Relaxed crystal structures

KNaSmNbO5 (P4/nmm), relaxed in HSE06:
{"group": "P4/nmm", "origin": 2, "cell": {"a": 5.686, "c": 8.263}, "sites": [["K", "2a", 0.75, 0.25, 0], ["Na", "2c", 0.25, 0.25, 0.2405], ["Sm", "2b", 0.75, 0.25, 0.5], ["Nb", "2c", 0.25, 0.25, 0.7396], ["O", "2c", 0.25, 0.25, 0.9613], ["O", "8j", 0.0199, 0.0199, 0.668]]}

NaSmO2 (I41/amd), relaxed in HSE06:
{"group": "I4_1/amd", "origin": 1, "cell": {"a": 4.673, "c": 10.775}, "sites": [["Sm", "4a", 0, 0, 0], ["Na", "4b", 0, 0, 0.5], ["O", "8e", 0, 0, 0.2188]]}

Sm2O3 (Ia-3), relaxed in HSE06:
{"group": "Ia-3", "cell": {"a": 10.92}, "sites": [["Sm", "8b", 0.25, 0.25, 0.25], ["Sm", "24d", -0.0318, 0, 0.25], ["O", "48e", 0.3907, 0.1503, 0.3791]]}

Sm2O3 (R-3c), relaxed in HSE06:
{"group": "R-3c", "cell": {"a": 5.961, "c": 15.414}, "sites": [["Sm", "12c", 0, 0, 0.3594], ["O", "18e", 0.2899, 0, 0.25]]}

KSmO2 (R-3m), relaxed in HSE06:
{"group": "R-3m", "cell": {"a": 3.558, "c": 18.725}, "sites": [["K", "3a", 0, 0, 0], ["Sm", "3b", 0, 0, 0.5], ["O", "6c", 0, 0, 0.2297]]}

NaSmO2 (Fd-3m), relaxed in HSE06:
{"group": "Fd-3m", "origin": 2, "cell": {"a": 9.845}, "sites": [["Na", "16c", 0, 0, 0], ["Sm", "16d", 0.5, 0.5, 0.5], ["O", "32e", 0.2619, 0.2619, 0.2619]]}

NaSmO2 (C2/c), relaxed in HSE06:
{"group": "C2/c", "cell": {"a": 6.729, "b": 13.501, "c": 6.223, "beta": 123.52}, "sites": [["Sm", "4e", 0, 0.0567, 0.25], ["Sm", "4e", 0, 0.3175, 0.25], ["Na", "4e", 0, 0.57, 0.25], ["Na", "4e", 0, 0.8052, 0.25], ["O", "8f", 0.2277, 0.0618, 0.7044], ["O", "8f", 0.245, 0.3134, 0.7035]]}

NaSmO2 (Cccm), relaxed in HSE06:
{"group": "Cccm", "cell": {"a": 10.368, "b": 6.685, "c": 6.805}, "sites": [["Sm", "4a", 0, 0, 0.25], ["Na", "4b", 0, 0.5, 0.25], ["Sm", "4e", 0.25, 0.25, 0], ["Na", "4f", 0.25, 0.75, 0], ["O", "8l", 0.0259, 0.2346, 0], ["O", "8g", 0.2292, 0, 0.25]]}

Na5Sm2NbO8 (P2/m), relaxed in HSE06:
{"group": "P2/m", "cell": {"a": 5.732, "b": 6.872, "c": 5.874, "beta": 109.88}, "sites": [["Sm", "2i", 0, 0.2561, 0], ["Na", "2l", 0.5, 0.257, 0.5], ["Nb", "1d", 0.5, 0, 0], ["Na", "1f", 0, 0.5, 0.5], ["Na", "1c", 0, 0, 0.5], ["Na", "1e", 0.5, 0.5, 0], ["O", "2m", 0.2764, 0, 0.2027], ["O", "2n", 0.2125, 0.5, 0.2387], ["O", "4o", 0.2788, 0.2054, 0.7949]]}

Na5Sm2NbO8 (C2/m), relaxed in HSE06:
{"group": "C2/m", "cell": {"a": 11.753, "b": 6.893, "c": 5.717, "beta": 109.03}, "sites": [["Sm", "4g", 0, 0.2578, 0], ["Nb", "2c", 0, 0, 0.5], ["Na", "2d", 0, 0.5, 0.5], ["Na", "4f", 0.25, 0.25, 0.5], ["Na", "4i", 0.2547, 0.5, 0.01], ["O", "4i", 0.1029, 0, 0.2741], ["O", "4i", 0.1164, 0.5, 0.2121], ["O", "8j", 0.8987, 0.2048, 0.2816]]}

Na9Sm6NbO16 (P2/m), relaxed in HSE06:
{"group": "P2/m", "cell": {"a": 9.966, "b": 6.814, "c": 6.684, "beta": 90.77}, "sites": [["Nb", "1a", 0, 0, 0], ["Na", "1b", 0, 0.5, 0], ["Na", "1c", 0, 0, 0.5], ["Na", "1f", 0, 0.5, 0.5], ["Sm", "1g", 0.5, 0, 0.5], ["Sm", "1e", 0.5, 0.5, 0], ["Na", "1d", 0.5, 0, 0], ["Na", "1h", 0.5, 0.5, 0.5], ["Sm", "4o", 0.2413, 0.2529, 0.2518], ["Na", "4o", 0.2319, 0.2537, 0.7462], ["O", "2m", 0.2029, 0, 0.0064], ["O", "2n", 0.2655, 0.5, 0.0139], ["O", "2m", 0.2666, 0, 0.4818], ["O", "2n", 0.2249, 0.5, 0.4745], ["O", "4o", 0.0084, 0.2091, 0.2108], ["O", "4o", 0.4774, 0.2471, 0.2467]]}

Na9Sm6NbO16 (P2/m), relaxed in HSE06:
{"group": "P2/m", "cell": {"a": 19.956, "b": 6.82, "c": 6.674, "beta": 90.75}, "sites": [["Sm", "2i", 0, 0.2555, 0], ["Sm", "4o", 0.2406, 0.2524, 0.496], ["Sm", "2m", 0.3698, 0, 0.748], ["Sm", "2n", 0.3691, 0.5, 0.243], ["Sm", "2j", 0.5, 0.2512, 0], ["Nb", "2m", 0.1194, 0, 0.2482], ["Na", "2k", 0, 0.2564, 0.5], ["Na", "2n", 0.1184, 0.5, 0.2469], ["Na", "2m", 0.1214, 0, 0.7463], ["Na", "2n", 0.1189, 0.5, 0.7382], ["Na", "4o", 0.2345, 0.2534, 0.9915], ["Na", "2m", 0.3751, 0, 0.2479], ["Na", "2n", 0.365, 0.5, 0.7466], ["Na", "2l", 0.5, 0.2524, 0.5], ["O", "2m", 0.0179, 0, 0.2409], ["O", "2n", 0.9935, 0.5, 0.2266], ["O", "4o", 0.1153, 0.2066, 0.0335], ["O", "4o", 0.124, 0.2089, 0.4576], ["O", "2m", 0.2206, 0, 0.2523], ["O", "2n", 0.252, 0.5, 0.2585], ["O", "2m", 0.2531, 0, 0.7271], ["O", "2n", 0.2322, 0.5, 0.7188], ["O", "4o", 0.3587, 0.2475, 0.4923], ["O", "4o", 0.3812, 0.2498, 0.9956], ["O", "2m", 0.4866, 0, 0.7651], ["O", "2n", 0.4852, 0.5, 0.2342]]}

Na9Sm6NbO16 (P2/m), relaxed in r2SCAN:
{"group": "P2/m", "cell": {"a": 19.864, "b": 6.826, "c": 6.673, "beta": 90.57}, "sites": [["Sm", "2i", 0, 0.2558, 0], ["Sm", "4o", 0.2406, 0.2525, 0.4989], ["Sm", "2m", 0.3699, 0, 0.7489], ["Sm", "2n", 0.3691, 0.5, 0.2444], ["Sm", "2j", 0.5, 0.2511, 0], ["Nb", "2m", 0.1195, 0, 0.2491], ["Na", "2k", 0, 0.2566, 0.5], ["Na", "2n", 0.119, 0.5, 0.2475], ["Na", "2m", 0.121, 0, 0.7475], ["Na", "2n", 0.119, 0.5, 0.7402], ["Na", "4o", 0.2355, 0.2531, 0.9938], ["Na", "2m", 0.3749, 0, 0.2489], ["Na", "2n", 0.3657, 0.5, 0.7476], ["Na", "2l", 0.5, 0.2521, 0.5], ["O", "2m", 0.0169, 0, 0.2419], ["O", "2n", 0.9941, 0.5, 0.228], ["O", "4o", 0.1159, 0.2078, 0.0333], ["O", "4o", 0.1235, 0.2101, 0.4601], ["O", "2m", 0.2217, 0, 0.2537], ["O", "2n", 0.2513, 0.5, 0.26], ["O", "2m", 0.2524, 0, 0.7306], ["O", "2n", 0.2331, 0.5, 0.7231], ["O", "4o", 0.3594, 0.2475, 0.4937], ["O", "4o", 0.3806, 0.2498, 0.9967], ["O", "2m", 0.4875, 0, 0.7641], ["O", "2n", 0.4862, 0.5, 0.2356]]}

Sm2O3 (C2/m), relaxed in HSE06:
{"group": "C2/m", "cell": {"a": 14.26, "b": 3.604, "c": 8.848, "beta": 100.12}, "sites": [["Sm", "4i", 0.1348, 0.5, 0.4882], ["Sm", "4i", 0.1909, 0.5, 0.1378], ["Sm", "4i", 0.467, 0.5, 0.1873], ["O", "4i", 0.1285, 0, 0.2838], ["O", "4i", 0.3248, 0.5, 0.0282], ["O", "4i", 0.2955, 0.5, 0.3754], ["O", "4i", 0.4726, 0, 0.3438], ["O", "2b", 0, 0.5, 0]]}

Na9Sm6NbO16 (P-42m), relaxed in HSE06:
{"group": "P-42m", "cell": {"a": 6.6, "c": 10.299}, "sites": [["Nb", "1a", 0, 0, 0], ["Na", "1d", 0.5, 0.5, 0], ["Na", "2e", 0.5, 0, 0], ["Sm", "4n", 0.257, 0.257, 0.2404], ["Na", "4n", 0.2497, 0.2497, 0.7768], ["Sm", "2f", 0.5, 0, 0.5], ["Na", "1c", 0, 0, 0.5], ["Na", "1b", 0.5, 0.5, 0.5], ["O", "4n", 0.2139, 0.2139, 0.014], ["O", "2g", 0, 0, 0.1968], ["O", "2h", 0.5, 0.5, 0.221], ["O", "4m", 0, 0.5, 0.2695], ["O", "4n", 0.2474, 0.2474, 0.4656]]}

Na9Sm6NbO16 (P2), relaxed in HSE06:
{"group": "P2", "cell": {"a": 6.662, "b": 13.346, "c": 6.139, "beta": 124.05}, "sites": [["Sm", "1a", 0, 0.0567, 0], ["Nb", "1a", 0, 0.3056, 0], ["Na", "1a", 0, 0.5586, 0], ["Na", "1a", 0, 0.8018, 0], ["Sm", "1b", 0, 0.9428, 0.5], ["Sm", "1b", 0, 0.6772, 0.5], ["Na", "1b", 0, 0.4247, 0.5], ["Na", "1b", 0, 0.1913, 0.5], ["Sm", "1c", 0.5, 0.5489, 0], ["Sm", "1c", 0.5, 0.8138, 0], ["Na", "1c", 0.5, 0.0679, 0], ["Na", "1c", 0.5, 0.2993, 0], ["Sm", "1d", 0.5, 0.4309, 0.5], ["Na", "1d", 0.5, 0.176, 0.5], ["Na", "1d", 0.5, 0.9347, 0.5], ["Na", "1d", 0.5, 0.6885, 0.5], ["O", "2e", 0.2206, 0.0571, 0.4542], ["O", "2e", 0.764, 0.9374, 0.033], ["O", "2e", 0.7239, 0.5516, 0.4535], ["O", "2e", 0.2526, 0.4211, 0.0325], ["O", "2e", 0.196, 0.3168, 0.387], ["O", "2e", 0.751, 0.6769, 0.0395], ["O", "2e", 0.7465, 0.8052, 0.4569], ["O", "2e", 0.2087, 0.2046, 0.0016]]}
